Relaxed structures from a DFT study of these cases, among others:
- the reaction Al* + 3 F* → Al vacancy + AlF3(g) at a top Al atom (originally bonded to 5 F) on α-AlF3(11-20)
- the reaction Al* + 3 F* + CH4(g) → Al vacancy + AlF2(CH3)(g) + HF(g) at a top Al atom (originally bonded to 5 F) on α-AlF3(11-20)
- the vacancy left by removing a top Al atom (originally bonded to 5 F) and 3 F on α-AlF3(11-20)
- the reaction Al(CH3)* + 2 F* → Al vacancy + AlF2(CH3)(g) at a top Al atom (originally bonded to 5 F) on α-AlF3(11-20)
- the reaction Al* + F* + Al(CH3)3(g) → Al(CH3)* + AlF(CH3)2(g) at a top Al atom (originally bonded to 5 F) on α-AlF3(11-20)
- the etch reaction AlF3(s) + CH4(g) → AlF2(CH3)(g) + HF(g) of bulk AlF3 (R-3c)
- gaseous AlF2(CH3)
- the reaction Al* + 3 F* + Al(CH3)3(g) → Al vacancy + AlF2(CH3)(g) + AlF(CH3)2(g) at a top Al atom (originally bonded to 5 F) on α-AlF3(11-20)

They can include metastable forms and reference structures, such as a clean host or a free molecule. Learned potentials proposed many of the starting structures, and made any amorphous part.

A slab (32 Al and 96 F atoms), relaxed in r2SCAN+rVV10 with the first 20 atoms held:
128
Lattice="11.8504 0 0 4.3882 11.694 0 0 0 30" pbc="T T F"
F 0.965 1.328 6.005
F 8.915 1.521 6.021
F 5.028 4.251 6.005
F 12.96 4.435 6.013
F 9.062 7.156 6.022
F 5.164 7.356 6.008
F 13.143 10.1 6.006
F 9.213 10.267 6
F 6.961 2.878 6.901
F 11.018 5.801 6.902
F 15.077 8.724 6.902
F 7.287 11.648 6.902
Al 1.901 1.391 7.354
Al 7.961 1.445 7.357
Al 5.964 4.315 7.354
Al 12.016 4.366 7.356
Al 10.017 7.234 7.358
Al 4.225 7.288 7.354
Al 8.283 10.21 7.353
Al 14.081 10.161 7.354
F 12.882 2.877 7.973
F 5.094 5.802 7.972
F 9.154 8.725 7.973
F 13.212 11.648 7.974
F 6.494 0.763 8.127
F 3.365 2.068 8.13
F 10.551 3.69 8.133
F 7.427 4.993 8.131
F 2.761 6.608 8.129
F 11.483 7.913 8.131
F 6.82 9.534 8.131
F 15.545 10.841 8.128
F 1.314 0.501 8.757
F 8.543 2.333 8.763
F 5.372 3.424 8.755
F 12.602 5.255 8.759
F 9.437 6.347 8.764
F 4.814 8.178 8.757
F 13.491 9.27 8.756
F 8.873 11.102 8.753
F 10.856 1.419 9.236
F 3.061 4.337 9.236
F 7.126 7.266 9.237
F 11.181 10.184 9.235
Al 3.949 2.849 9.665
Al 9.969 2.908 9.668
Al 8.01 5.775 9.668
Al 14.027 5.827 9.665
Al 12.067 8.695 9.666
Al 6.237 8.754 9.667
Al 16.128 11.623 9.665
Al 10.297 11.675 9.663
F 4.93 1.415 10.12
F 8.987 4.34 10.127
F 13.05 7.263 10.123
F 5.256 10.187 10.122
F 7.318 0.605 10.568
F 2.546 2.223 10.579
F 11.373 3.533 10.581
F 6.599 5.151 10.57
F 3.587 6.451 10.569
F 10.665 8.07 10.581
F 7.641 9.38 10.58
F 14.718 10.998 10.568
F 0.514 0.764 11.153
F 9.348 2.069 11.154
F 4.572 3.686 11.152
F 13.404 4.992 11.154
F 8.632 6.611 11.157
F 5.615 7.916 11.153
F 12.69 9.533 11.152
F 9.672 10.839 11.151
F 6.959 2.878 11.595
F 11.018 5.802 11.616
F 15.078 8.725 11.594
F 7.287 11.648 11.614
Al 1.919 1.388 12.068
Al 7.937 1.443 12.055
Al 5.98 4.312 12.056
Al 11.999 4.368 12.069
Al 10.038 7.235 12.07
Al 4.206 7.29 12.056
Al 8.268 10.215 12.068
Al 14.099 10.159 12.055
F 12.885 2.878 12.495
F 5.092 5.801 12.489
F 9.153 8.726 12.495
F 13.212 11.648 12.488
F 6.508 0.87 12.954
F 3.34 1.962 12.982
F 10.578 3.793 12.983
F 7.408 4.885 12.957
F 2.777 6.717 12.956
F 11.459 7.809 12.984
F 6.847 9.64 12.982
F 15.528 10.732 12.955
F 1.329 0.608 13.602
F 8.514 2.224 13.593
F 5.402 3.53 13.593
F 12.589 5.148 13.604
F 9.448 6.456 13.605
F 4.783 8.073 13.593
F 13.522 9.377 13.593
F 8.858 10.996 13.602
F 10.851 1.416 13.753
F 3.067 4.34 13.755
F 7.118 7.262 13.753
F 11.186 10.187 13.754
Al 3.942 2.857 14.376
Al 9.974 2.897 14.376
Al 2.207 5.833 14.368
Al 7.98 5.771 14.368
Al 6.243 8.745 14.376
Al 12.063 8.706 14.377
Al 16.099 11.617 14.366
Al 10.327 11.68 14.366
F 4.935 1.416 14.826
F 8.983 4.339 14.825
F 13.054 7.263 14.826
F 5.252 10.188 14.825
F 6.907 0.079 15.691
F 3.024 2.812 15.739
F 10.889 2.938 15.741
F 7.017 5.682 15.697
F 3.174 5.924 15.694
F 11.15 8.667 15.743
F 7.158 8.786 15.74
F 15.131 11.525 15.692

A slab (32 Al, 1 C, 95 F and 3 H atoms), relaxed in r2SCAN+rVV10 with the first 20 atoms held:
131
Lattice="11.8504 0 0 4.3882 11.694 0 0 0 30" pbc="T T F"
F 0.965 1.328 6.005
F 8.915 1.521 6.021
F 5.028 4.251 6.005
F 12.96 4.435 6.013
F 9.062 7.156 6.022
F 5.164 7.356 6.008
F 13.143 10.1 6.006
F 9.213 10.267 6
F 6.961 2.878 6.901
F 11.018 5.801 6.902
F 15.077 8.724 6.902
F 7.287 11.648 6.902
Al 1.901 1.391 7.354
Al 7.961 1.445 7.357
Al 5.964 4.315 7.354
Al 12.016 4.366 7.356
Al 10.017 7.234 7.358
Al 4.225 7.288 7.354
Al 8.283 10.21 7.353
Al 14.081 10.161 7.354
F 12.882 2.877 7.973
F 5.094 5.802 7.972
F 9.153 8.725 7.973
F 13.212 11.648 7.974
F 6.494 0.764 8.125
F 3.366 2.07 8.126
F 10.554 3.691 8.136
F 7.428 4.994 8.125
F 2.763 6.611 8.134
F 11.484 7.916 8.125
F 6.82 9.533 8.134
F 15.544 10.84 8.129
F 1.314 0.5 8.758
F 8.547 2.333 8.763
F 5.375 3.424 8.755
F 12.603 5.255 8.758
F 9.435 6.347 8.763
F 4.808 8.178 8.76
F 13.492 9.27 8.756
F 8.873 11.103 8.753
F 10.856 1.418 9.239
F 3.064 4.34 9.235
F 7.119 7.263 9.237
F 11.181 10.186 9.231
Al 3.949 2.851 9.662
Al 9.974 2.911 9.671
Al 8.007 5.773 9.663
Al 14.026 5.829 9.668
Al 6.23 8.749 9.67
Al 12.066 8.696 9.662
Al 16.128 11.621 9.665
Al 10.298 11.676 9.66
F 4.93 1.416 10.119
F 8.986 4.341 10.125
F 13.046 7.264 10.122
F 5.256 10.187 10.125
F 7.319 0.605 10.568
F 2.543 2.223 10.571
F 11.375 3.533 10.591
F 6.594 5.148 10.561
F 3.578 6.451 10.587
F 10.655 8.069 10.563
F 7.639 9.372 10.578
F 14.724 10.991 10.575
F 12.69 9.538 11.148
F 9.672 10.84 11.148
F 0.511 0.765 11.154
F 9.351 2.072 11.156
F 4.571 3.685 11.151
F 13.408 4.992 11.153
F 8.626 6.61 11.151
F 5.601 7.916 11.161
F 6.963 2.878 11.583
F 11.017 5.797 11.608
F 15.069 8.717 11.624
F 7.281 11.642 11.599
Al 5.982 4.309 12.05
Al 1.921 1.388 12.057
Al 7.94 1.448 12.052
Al 12.012 4.377 12.081
Al 10.036 7.232 12.053
Al 4.195 7.279 12.079
Al 8.267 10.213 12.057
Al 14.095 10.16 12.063
F 12.895 2.878 12.496
F 5.105 5.798 12.496
F 9.152 8.724 12.486
F 13.216 11.657 12.487
F 7.42 4.885 12.938
F 11.461 7.817 12.942
F 6.514 0.88 12.957
F 3.355 1.944 12.962
F 10.588 3.8 12.994
F 2.796 6.704 13.014
F 6.85 9.643 12.981
F 15.521 10.736 12.973
F 1.337 0.611 13.597
F 8.519 2.234 13.593
F 5.42 3.515 13.586
F 12.606 5.153 13.606
F 9.454 6.453 13.595
F 4.794 8.065 13.613
F 13.505 9.398 13.6
F 8.849 10.996 13.593
F 7.14 7.274 13.748
F 11.182 10.199 13.704
F 10.854 1.421 13.769
F 3.097 4.324 13.766
Al 7.979 5.771 14.35
Al 12.026 8.712 14.348
Al 3.947 2.84 14.355
Al 9.977 2.907 14.381
Al 6.254 8.749 14.374
Al 16.113 11.626 14.372
Al 10.322 11.669 14.353
Al 2.21 5.827 14.46
F 4.951 1.409 14.819
F 8.98 4.35 14.832
F 13.012 7.304 14.822
F 5.267 10.193 14.823
F 6.962 5.655 15.644
F 6.87 0.01 15.704
F 3.037 2.754 15.726
F 11.032 8.657 15.661
F 15.192 11.555 15.732
F 10.875 2.951 15.757
F 7.129 8.755 15.766
H 4.221 5.599 16.023
C 3.16 5.847 16.139
H 3.101 6.818 16.634
H 2.756 5.107 16.834

A slab (31 Al and 93 F atoms), relaxed in r2SCAN+rVV10 with the first 20 atoms held:
124
Lattice="11.8504 0 0 4.3882 11.694 0 0 0 30" pbc="T T F"
F 0.965 1.328 6.005
F 8.915 1.521 6.021
F 5.028 4.251 6.005
F 12.96 4.435 6.013
F 9.062 7.156 6.022
F 5.164 7.356 6.008
F 13.143 10.1 6.006
F 9.213 10.267 6
F 6.961 2.878 6.901
F 11.018 5.801 6.902
F 15.077 8.724 6.902
F 7.287 11.648 6.902
Al 1.901 1.391 7.354
Al 7.961 1.445 7.357
Al 5.964 4.315 7.354
Al 12.016 4.366 7.356
Al 10.017 7.234 7.358
Al 4.225 7.288 7.354
Al 8.283 10.21 7.353
Al 14.081 10.161 7.354
F 12.886 2.873 7.971
F 5.104 5.801 7.972
F 9.157 8.726 7.973
F 13.207 11.645 7.973
F 3.371 2.058 8.132
F 10.551 3.697 8.138
F 7.434 4.994 8.121
F 2.764 6.602 8.122
F 11.483 7.927 8.12
F 15.554 10.856 8.103
F 6.503 0.776 8.159
F 6.829 9.535 8.162
F 12.609 5.263 8.741
F 1.337 0.501 8.761
F 8.554 2.327 8.766
F 5.383 3.419 8.76
F 9.44 6.354 8.771
F 4.803 8.185 8.753
F 13.499 9.279 8.761
F 8.88 11.1 8.76
F 10.871 1.434 9.227
F 3.067 4.325 9.217
F 7.11 7.258 9.242
F 11.192 10.196 9.249
Al 16.141 11.637 9.638
Al 3.949 2.852 9.657
Al 9.981 2.916 9.686
Al 8.009 5.775 9.656
Al 14.026 5.819 9.674
Al 6.203 8.732 9.698
Al 12.074 8.691 9.655
Al 10.295 11.676 9.673
F 4.929 1.415 10.129
F 8.971 4.337 10.131
F 13.042 7.266 10.111
F 5.245 10.195 10.124
F 3.599 6.426 10.541
F 14.694 11.053 10.506
F 2.566 2.219 10.6
F 11.374 3.52 10.592
F 6.606 5.115 10.557
F 10.656 8.1 10.57
F 7.623 9.384 10.595
F 7.279 0.586 10.658
F 0.528 0.76 11.145
F 13.394 4.968 11.113
F 9.31 2.049 11.159
F 4.573 3.673 11.163
F 8.59 6.634 11.152
F 5.58 7.89 11.171
F 12.695 9.539 11.155
F 9.67 10.842 11.175
F 10.943 5.789 11.489
F 15.125 8.767 11.46
F 2.944 0 11.693
F 6.9 2.816 11.722
Al 5.976 4.34 12.036
Al 10.043 7.205 12.023
Al 14.17 10.159 11.958
Al 1.895 1.42 12.074
Al 7.953 1.41 12.118
Al 11.998 4.434 12.117
Al 4.087 7.257 12.101
Al 8.266 10.198 12.059
F 12.886 2.889 12.503
F 5.069 5.782 12.501
F 9.199 8.728 12.494
F 13.243 11.604 12.51
F 10.489 3.738 12.891
F 2.699 6.818 12.944
F 11.53 7.737 12.931
F 15.601 10.746 12.852
F 3.321 2.066 13.05
F 7.398 4.88 12.963
F 6.86 9.648 12.984
F 6.591 0.754 13.172
F 13.666 9.33 13.514
F 1.354 0.62 13.62
F 8.53 2.182 13.649
F 5.366 3.574 13.624
F 12.392 5.197 13.553
F 9.461 6.478 13.582
F 4.789 8.096 13.597
F 8.885 10.941 13.642
F 10.905 1.431 13.726
F 7.13 7.267 13.763
F 11.206 10.013 13.989
Al 12.261 8.631 14.188
Al 8.006 5.779 14.35
Al 16.078 11.602 14.307
Al 4.114 2.721 14.419
Al 10.009 2.919 14.35
Al 6.232 8.75 14.358
Al 10.303 11.523 14.498
F 9.022 4.367 14.805
F 5.258 10.217 14.824
F 4.914 1.318 14.981
F 3.193 3.492 15.496
F 14.973 11.392 15.515
F 7.065 5.689 15.701
F 12.287 8.021 15.681
F 7.177 8.836 15.709
F 10.738 2.783 15.816
F 10.914 11.423 16.012

A slab (31 Al and 93 F atoms), relaxed in r2SCAN+rVV10 with the first 20 atoms held:
124
Lattice="11.8504 0 0 4.3882 11.694 0 0 0 30" pbc="T T F"
F 0.965 1.328 6.005
F 8.915 1.521 6.021
F 5.028 4.251 6.005
F 12.96 4.435 6.013
F 9.062 7.156 6.022
F 5.164 7.356 6.008
F 13.143 10.1 6.006
F 9.213 10.267 6
F 6.961 2.878 6.901
F 11.018 5.801 6.902
F 15.077 8.724 6.902
F 7.287 11.648 6.902
Al 1.901 1.391 7.354
Al 7.961 1.445 7.357
Al 5.964 4.315 7.354
Al 12.016 4.366 7.356
Al 10.017 7.234 7.358
Al 4.225 7.288 7.354
Al 8.283 10.21 7.353
Al 14.081 10.161 7.354
F 12.876 2.875 7.973
F 5.098 5.802 7.971
F 9.159 8.726 7.971
F 13.216 11.654 7.976
F 6.504 0.763 8.135
F 3.359 2.065 8.146
F 10.548 3.691 8.141
F 2.756 6.587 8.092
F 15.546 10.847 8.134
F 7.426 4.993 8.162
F 11.469 7.893 8.172
F 6.827 9.528 8.171
F 13.485 9.256 8.73
F 8.879 11.124 8.724
F 1.32 0.515 8.772
F 8.513 2.336 8.767
F 5.382 3.425 8.759
F 12.607 5.237 8.773
F 9.446 6.35 8.767
F 4.796 8.178 8.76
F 10.853 1.427 9.225
F 3.064 4.322 9.23
F 11.175 10.169 9.238
F 7.13 7.263 9.289
Al 9.936 2.889 9.645
Al 3.967 2.851 9.666
Al 2.208 5.838 9.651
Al 8.043 5.798 9.703
Al 6.184 8.722 9.719
Al 12.087 8.693 9.684
Al 16.136 11.633 9.676
Al 10.295 11.663 9.658
F 4.936 1.417 10.119
F 9.014 4.342 10.132
F 13.072 7.251 10.108
F 5.25 10.203 10.147
F 3.614 6.428 10.532
F 7.289 0.589 10.612
F 2.584 2.246 10.637
F 11.346 3.496 10.606
F 6.633 5.168 10.594
F 7.597 9.351 10.598
F 14.738 11.028 10.575
F 10.752 8.075 10.707
F 9.34 2.085 11.145
F 13.425 4.966 11.142
F 12.755 9.562 11.092
F 9.592 10.823 11.078
F 0.515 0.852 11.167
F 4.59 3.676 11.165
F 8.761 6.585 11.191
F 5.545 7.885 11.192
F 6.967 2.882 11.59
F 15.092 8.739 11.603
F 7.227 11.646 11.588
F 11.171 5.846 11.801
Al 5.998 4.327 12.045
Al 12.036 4.326 11.961
Al 8.221 10.2 12.035
Al 1.948 1.4 12.095
Al 7.939 1.446 12.076
Al 14.119 10.157 12.061
Al 4.063 7.215 12.15
Al 10.114 7.294 12.215
F 8.88 0.006 12.476
F 5.085 5.747 12.534
F 9.105 8.73 12.514
F 1.184 2.984 12.56
F 2.694 6.603 12.918
F 15.552 10.783 12.945
F 7.415 4.861 12.977
F 6.84 9.644 13.024
F 11.191 10.226 12.991
F 6.509 0.964 13.054
F 3.439 1.909 13.082
F 10.912 3.948 13.265
F 11.404 7.851 13.308
F 8.817 11.136 13.442
F 1.36 0.655 13.627
F 8.595 2.301 13.556
F 5.45 3.441 13.61
F 4.742 8.052 13.639
F 13.505 9.418 13.551
F 9.417 6.457 13.659
F 10.925 1.499 13.755
F 7.098 7.25 13.791
Al 10.434 11.312 14.201
Al 10.016 2.921 14.445
Al 7.951 5.766 14.387
Al 6.184 8.727 14.388
Al 11.923 9.242 14.415
Al 16.103 11.64 14.364
Al 4.375 2.4 14.452
F 9.013 4.361 14.837
F 5.252 10.226 14.824
F 10.189 9.733 15.032
F 12.011 11.178 14.975
F 5.239 1.042 15.104
F 3.423 3.098 15.56
F 6.955 5.568 15.682
F 12.428 8.402 15.73
F 15.165 11.614 15.708
F 6.99 8.696 15.821
F 10.704 2.802 15.926

A slab (31 Al and 93 F atoms), relaxed in r2SCAN+rVV10 with the first 20 atoms held:
124
Lattice="11.8504 0 0 4.3882 11.694 0 0 0 30" pbc="T T F"
F 0.965 1.328 6.005
F 8.915 1.521 6.021
F 5.028 4.251 6.005
F 12.96 4.435 6.013
F 9.062 7.156 6.022
F 5.164 7.356 6.008
F 13.143 10.1 6.006
F 9.213 10.267 6
F 6.961 2.878 6.901
F 11.018 5.801 6.902
F 15.077 8.724 6.902
F 7.287 11.648 6.902
Al 1.901 1.391 7.354
Al 7.961 1.445 7.357
Al 5.964 4.315 7.354
Al 12.016 4.366 7.356
Al 10.017 7.234 7.358
Al 4.225 7.288 7.354
Al 8.283 10.21 7.353
Al 14.081 10.161 7.354
F 12.877 2.876 7.973
F 5.097 5.801 7.972
F 9.16 8.725 7.969
F 13.218 11.655 7.976
F 6.499 0.757 8.122
F 3.36 2.066 8.142
F 10.547 3.687 8.134
F 7.43 5 8.139
F 2.756 6.589 8.098
F 15.547 10.842 8.139
F 11.475 7.897 8.162
F 6.834 9.539 8.183
F 13.49 9.261 8.739
F 8.881 11.114 8.734
F 1.318 0.514 8.771
F 8.51 2.34 8.761
F 5.381 3.425 8.758
F 12.603 5.238 8.775
F 9.448 6.351 8.767
F 4.809 8.181 8.757
F 10.851 1.421 9.223
F 3.057 4.321 9.236
F 11.179 10.167 9.236
F 7.137 7.276 9.278
Al 9.932 2.886 9.639
Al 3.964 2.847 9.664
Al 2.203 5.837 9.656
Al 8.03 5.794 9.678
Al 6.197 8.732 9.729
Al 12.088 8.693 9.681
Al 16.136 11.631 9.678
Al 10.3 11.663 9.656
F 4.936 1.414 10.115
F 9.01 4.347 10.12
F 13.066 7.252 10.111
F 5.256 10.206 10.153
F 3.605 6.437 10.535
F 7.309 0.597 10.574
F 2.581 2.235 10.631
F 11.35 3.48 10.589
F 6.611 5.179 10.558
F 7.608 9.362 10.631
F 14.74 11.025 10.583
F 10.734 8.058 10.674
F 9.338 2.087 11.133
F 12.741 9.55 11.115
F 9.633 10.821 11.102
F 0.53 0.835 11.171
F 4.579 3.68 11.157
F 13.411 4.972 11.152
F 8.72 6.588 11.174
F 5.545 7.893 11.193
F 6.97 2.906 11.537
F 15.086 8.752 11.62
F 7.274 11.654 11.64
F 11.126 5.81 11.75
Al 5.997 4.336 12.017
Al 12.019 4.307 11.953
Al 1.954 1.399 12.101
Al 7.918 1.459 12.058
Al 8.269 10.209 12.076
Al 14.111 10.172 12.074
Al 4.063 7.225 12.152
Al 10.081 7.253 12.158
F 8.869 0.019 12.462
F 5.086 5.758 12.516
F 9.152 8.724 12.524
F 1.171 2.976 12.553
F 6.433 0.984 12.94
F 7.424 4.877 12.931
F 2.693 6.619 12.925
F 15.537 10.791 12.974
F 3.427 1.938 13.073
F 6.88 9.65 13.05
F 11.302 10.263 13.121
F 11.415 7.801 13.216
F 10.894 3.934 13.255
F 8.57 2.337 13.512
F 8.914 11.06 13.521
F 1.353 0.668 13.637
F 5.458 3.472 13.583
F 9.418 6.446 13.636
F 4.754 8.052 13.639
F 13.521 9.426 13.592
F 10.888 1.482 13.772
F 7.114 7.259 13.774
Al 10.536 11.438 14.272
Al 4.338 2.49 14.435
Al 9.982 2.911 14.442
Al 7.937 5.758 14.362
Al 6.194 8.726 14.391
Al 11.93 9.069 14.359
Al 16.112 11.648 14.388
F 8.991 4.366 14.831
F 5.263 10.219 14.818
F 7.6 0.131 15.036
F 5.155 1.129 15.086
F 10.487 9.852 15.195
F 3.366 3.256 15.479
F 6.902 5.554 15.627
F 12.466 8.197 15.637
F 7.003 8.675 15.824
F 15.262 11.648 15.786
F 10.692 2.832 15.915

A slab (31 Al and 93 F atoms), relaxed in r2SCAN+rVV10 with the first 20 atoms held:
124
Lattice="11.8504 0 0 4.3882 11.694 0 0 0 30" pbc="T T F"
F 0.965 1.328 6.005
F 8.915 1.521 6.021
F 5.028 4.251 6.005
F 12.96 4.435 6.013
F 9.062 7.156 6.022
F 5.164 7.356 6.008
F 13.143 10.1 6.006
F 9.213 10.267 6
F 6.961 2.878 6.901
F 11.018 5.801 6.902
F 15.077 8.724 6.902
F 7.287 11.648 6.902
Al 1.901 1.391 7.354
Al 7.961 1.445 7.357
Al 5.964 4.315 7.354
Al 12.016 4.366 7.356
Al 10.017 7.234 7.358
Al 4.225 7.288 7.354
Al 8.283 10.21 7.353
Al 14.081 10.161 7.354
F 12.89 2.877 7.973
F 5.096 5.805 7.969
F 9.144 8.725 7.976
F 13.213 11.645 7.974
F 6.494 0.761 8.121
F 3.364 2.065 8.131
F 6.803 9.531 8.085
F 10.573 3.698 8.179
F 7.416 4.992 8.154
F 2.781 6.625 8.169
F 11.468 7.906 8.151
F 15.54 10.835 8.151
F 12.61 5.272 8.728
F 13.482 9.255 8.738
F 8.867 11.112 8.737
F 1.308 0.504 8.764
F 8.567 2.336 8.755
F 5.376 3.428 8.762
F 9.436 6.347 8.766
F 4.811 8.169 8.773
F 3.089 4.348 9.214
F 7.133 7.273 9.211
F 11.18 10.177 9.23
F 10.846 1.407 9.294
Al 6.261 8.767 9.618
Al 3.942 2.844 9.656
Al 9.977 2.922 9.72
Al 8.015 5.789 9.683
Al 14.009 5.81 9.67
Al 12.068 8.69 9.677
Al 16.13 11.616 9.69
Al 10.295 11.671 9.652
F 4.929 1.419 10.11
F 8.95 4.345 10.145
F 13.051 7.253 10.123
F 5.281 10.176 10.119
F 7.645 9.388 10.541
F 7.298 0.6 10.573
F 2.567 2.222 10.617
F 6.549 5.224 10.593
F 14.781 10.896 10.619
F 11.342 3.542 10.675
F 3.546 6.438 10.673
F 10.696 8.094 10.655
F 13.408 4.93 11.077
F 5.671 7.911 11.14
F 12.737 9.526 11.122
F 9.633 10.83 11.098
F 0.516 0.748 11.182
F 9.302 2.081 11.165
F 4.544 3.685 11.159
F 8.629 6.634 11.16
F 6.935 2.903 11.544
F 10.986 5.814 11.636
F 7.267 11.659 11.617
F 14.992 8.576 11.786
Al 5.955 4.305 12.025
Al 4.319 7.302 12.02
Al 8.253 10.213 12.039
Al 1.91 1.393 12.097
Al 7.887 1.448 12.067
Al 10.048 7.232 12.13
Al 14.062 10.151 12.119
Al 12.056 4.439 12.189
F 1.08 2.872 12.535
F 9.106 8.718 12.499
F 13.231 11.689 12.458
F 4.939 5.74 12.556
F 6.388 0.96 12.93
F 6.812 9.624 12.946
F 7.33 4.886 12.961
F 15.496 10.706 13.024
F 3.378 1.927 13.093
F 10.628 3.798 13.102
F 11.251 10.247 13.115
F 11.36 7.799 13.206
F 12.743 5.275 13.467
F 8.851 11.044 13.507
F 1.333 0.59 13.633
F 8.475 2.272 13.561
F 5.395 3.464 13.582
F 9.366 6.447 13.624
F 4.727 7.988 13.609
F 13.452 9.389 13.612
F 7.045 7.237 13.705
F 10.818 1.389 13.817
Al 10.474 11.415 14.262
Al 9.92 2.886 14.418
Al 7.922 5.758 14.375
Al 6.236 8.725 14.354
Al 11.839 9.05 14.373
Al 16.102 11.618 14.413
Al 4.285 2.472 14.452
F 8.9 4.343 14.843
F 5.239 10.125 14.805
F 7.544 0.056 15.04
F 5.114 1.106 15.078
F 10.382 9.822 15.172
F 3.388 3.259 15.542
F 6.897 5.693 15.664
F 12.411 8.233 15.671
F 7.199 8.752 15.687
F 10.609 2.81 15.901
F 15.386 11.608 15.882

A slab (31 Al and 93 F atoms), relaxed in r2SCAN+rVV10 with the first 20 atoms held:
124
Lattice="11.8504 0 0 4.3882 11.694 0 0 0 30" pbc="T T F"
F 0.965 1.328 6.005
F 8.915 1.521 6.021
F 5.028 4.251 6.005
F 12.96 4.435 6.013
F 9.062 7.156 6.022
F 5.164 7.356 6.008
F 13.143 10.1 6.006
F 9.213 10.267 6
F 6.961 2.878 6.901
F 11.018 5.801 6.902
F 15.077 8.724 6.902
F 7.287 11.648 6.902
Al 1.901 1.391 7.354
Al 7.961 1.445 7.357
Al 5.964 4.315 7.354
Al 12.016 4.366 7.356
Al 10.017 7.234 7.358
Al 4.225 7.288 7.354
Al 8.283 10.21 7.353
Al 14.081 10.161 7.354
F 12.889 2.88 7.972
F 5.093 5.801 7.973
F 9.153 8.724 7.974
F 13.209 11.647 7.971
F 3.367 2.063 8.129
F 7.431 4.995 8.125
F 2.757 6.611 8.113
F 11.485 7.917 8.117
F 6.817 9.537 8.13
F 6.5 0.778 8.151
F 10.563 3.691 8.168
F 15.533 10.83 8.164
F 12.604 5.265 8.744
F 13.491 9.262 8.743
F 8.876 11.109 8.748
F 1.302 0.508 8.765
F 8.545 2.327 8.769
F 5.38 3.421 8.756
F 9.448 6.341 8.764
F 4.811 8.179 8.76
F 3.074 4.34 9.207
F 7.131 7.268 9.216
F 11.179 10.194 9.221
F 10.845 1.409 9.26
Al 14.032 5.829 9.639
Al 12.065 8.703 9.649
Al 3.949 2.851 9.652
Al 9.96 2.896 9.7
Al 8.018 5.782 9.659
Al 6.239 8.75 9.668
Al 16.123 11.619 9.697
Al 10.294 11.676 9.672
F 4.922 1.42 10.122
F 8.971 4.332 10.138
F 13.049 7.262 10.121
F 5.267 10.19 10.14
F 6.591 5.154 10.546
F 7.289 0.585 10.634
F 2.546 2.249 10.589
F 11.369 3.489 10.629
F 3.586 6.441 10.56
F 10.658 8.086 10.557
F 7.644 9.395 10.565
F 14.734 11.017 10.646
F 4.571 3.686 11.146
F 13.408 4.979 11.096
F 8.613 6.632 11.145
F 5.638 7.875 11.147
F 12.702 9.537 11.108
F 9.659 10.851 11.149
F 0.517 0.79 11.181
F 9.319 2.044 11.183
F 10.935 5.763 11.49
F 3.309 8.75 11.519
F 6.944 2.852 11.627
F 7.294 11.687 11.636
Al 5.994 4.322 12.014
Al 10.054 7.242 12.043
Al 4.197 7.286 12.047
Al 1.918 1.43 12.074
Al 7.924 1.402 12.12
Al 12.007 4.429 12.062
Al 14.074 10.095 12.096
Al 8.272 10.215 12.061
F 12.949 2.962 12.541
F 5.046 5.768 12.491
F 9.161 8.719 12.478
F 13.179 11.587 12.556
F 7.408 4.889 12.927
F 2.723 6.756 12.94
F 11.57 7.676 12.895
F 6.828 9.63 12.93
F 3.369 2.031 12.998
F 6.507 0.921 13.121
F 10.651 3.827 13.051
F 15.439 10.701 13.091
F 12.562 5.48 13.403
F 13.594 8.977 13.419
F 1.356 0.643 13.613
F 8.545 2.231 13.616
F 5.411 3.539 13.577
F 9.467 6.46 13.578
F 4.786 8.05 13.587
F 11.135 10.119 13.597
F 8.794 11.009 13.602
Al 13.056 7.247 13.74
F 7.129 7.26 13.699
F 10.864 1.418 13.787
Al 7.991 5.782 14.33
Al 6.259 8.737 14.334
Al 4.177 2.655 14.388
Al 9.996 2.914 14.403
Al 10.385 11.41 14.351
Al 16.143 11.638 14.408
F 8.979 4.362 14.811
F 5.289 10.176 14.799
F 4.9 1.276 15.012
F 3.186 3.584 15.272
F 13.049 7.215 15.367
F 6.992 5.691 15.638
F 7.204 8.77 15.682
F 10.813 2.931 15.822
F 11.067 0.025 15.89
F 11.035 11.456 15.857
